Relaxed structures: Pm-3m FeRh(100) on P42/mnm TiO2(100)

3 cells of FeRh(100) on 2 of TiO2(100), with [010] along [001]; the film is strained by +2.5% and −0.9% in the plane and −0.9% along its normal. The learned potential PET-MAD placed the film on the substrate, for up to three pairs of terminations. DFT then relaxed up to 6 Å on each side of the interface, with the rest of the substrate held and the rest of the film rigid, and the same atoms of each slab alone.

The interface (12 Fe, 32 O, 12 Rh and 16 Ti atoms), relaxed in r2SCAN+rVV10:
72
Lattice="2.9574 0 0 0 9.175 0 0 0 43.2" pbc="T T F"
O 2.956 1.715 6.8
O 2.956 6.302 6.8
Ti 1.475 2.211 7.775
Ti 1.475 6.798 7.775
O 0.003 3.413 8.557
O 0.003 8 8.557
O 1.48 1.005 9.144
O 1.48 5.592 9.144
Ti 2.948 4.555 10.017
Ti 2.948 9.142 10.017
O 1.478 3.74 10.912
O 1.478 8.327 10.912
O 0.001 1.45 11.426
O 0.001 6.037 11.426
Ti 1.479 2.294 12.331
Ti 1.479 6.881 12.331
O 0 3.192 13.229
O 0 7.779 13.229
O 1.479 0.898 13.726
O 1.479 5.485 13.726
Ti 0 0 14.624
Ti 0 4.588 14.624
O 1.479 3.689 15.522
O 1.479 8.277 15.522
O 0 1.396 16.02
O 0 5.983 16.02
Ti 1.479 2.294 16.918
Ti 1.479 6.881 16.918
O 0 3.192 17.816
O 0 7.779 17.816
O 1.479 0.898 18.314
O 1.479 5.485 18.314
Ti 0 0 19.212
Ti 0 4.588 19.212
O 1.479 3.651 20.086
O 1.479 8.234 20.118
O 0 1.318 20.674
O 0 5.913 20.718
Ti 1.479 2.294 21.475
Ti 1.479 6.927 21.474
O 0 3.322 22.343
O 0 7.849 22.46
O 1.479 1.107 23.104
O 1.479 5.666 23.162
Ti 0 4.616 23.619
Ti 0 0.009 23.745
O 1.479 8.436 24.836
O 2.957 3.52 25.031
Fe 1.478 0.671 26.321
Fe 1.478 3.952 26.259
Fe 1.478 7.039 26.282
Rh 2.957 5.437 27.788
Rh 2.957 2.247 27.853
Rh 2.957 8.441 27.919
Fe 1.479 3.862 29.231
Fe 1.478 0.824 29.331
Fe 1.478 6.896 29.324
Rh 2.957 2.359 30.802
Rh 0 5.374 30.788
Rh 2.957 8.447 30.821
Fe 1.478 0.807 32.281
Fe 1.478 3.865 32.281
Fe 1.478 6.924 32.281
Rh 2.957 2.336 33.76
Rh 2.957 5.394 33.76
Rh 2.957 8.453 33.76
Fe 1.478 0.807 35.239
Fe 1.478 3.865 35.239
Fe 1.478 6.924 35.239
Rh 2.957 2.336 36.719
Rh 2.957 5.394 36.719
Rh 2.957 8.453 36.719

The strained slab of Pm-3m FeRh(100) alone (12 Fe and 12 Rh atoms), relaxed in r2SCAN+rVV10:
24
Lattice="2.9574 0 0 0 9.175 0 0 0 24" pbc="T T F"
Fe 1.479 6.31 6.846
Fe 1.475 0.152 7.022
Fe 1.482 3.293 7.022
Rh 2.957 1.723 8.28
Rh 0.003 4.86 8.294
Rh 2.955 7.761 8.294
Fe 1.479 0.173 9.778
Fe 1.479 3.273 9.777
Fe 1.479 6.31 9.836
Rh 0 1.723 11.245
Rh 0 4.773 11.266
Rh 0 7.848 11.266
Fe 1.479 0.194 12.74
Fe 1.479 3.252 12.74
Fe 1.479 6.31 12.74
Rh 0 1.723 14.219
Rh 0 4.781 14.219
Rh 0 7.839 14.219
Fe 1.479 0.194 15.698
Fe 1.479 3.252 15.698
Fe 1.479 6.31 15.698
Rh 0 1.723 17.177
Rh 0 4.781 17.177
Rh 0 7.839 17.177
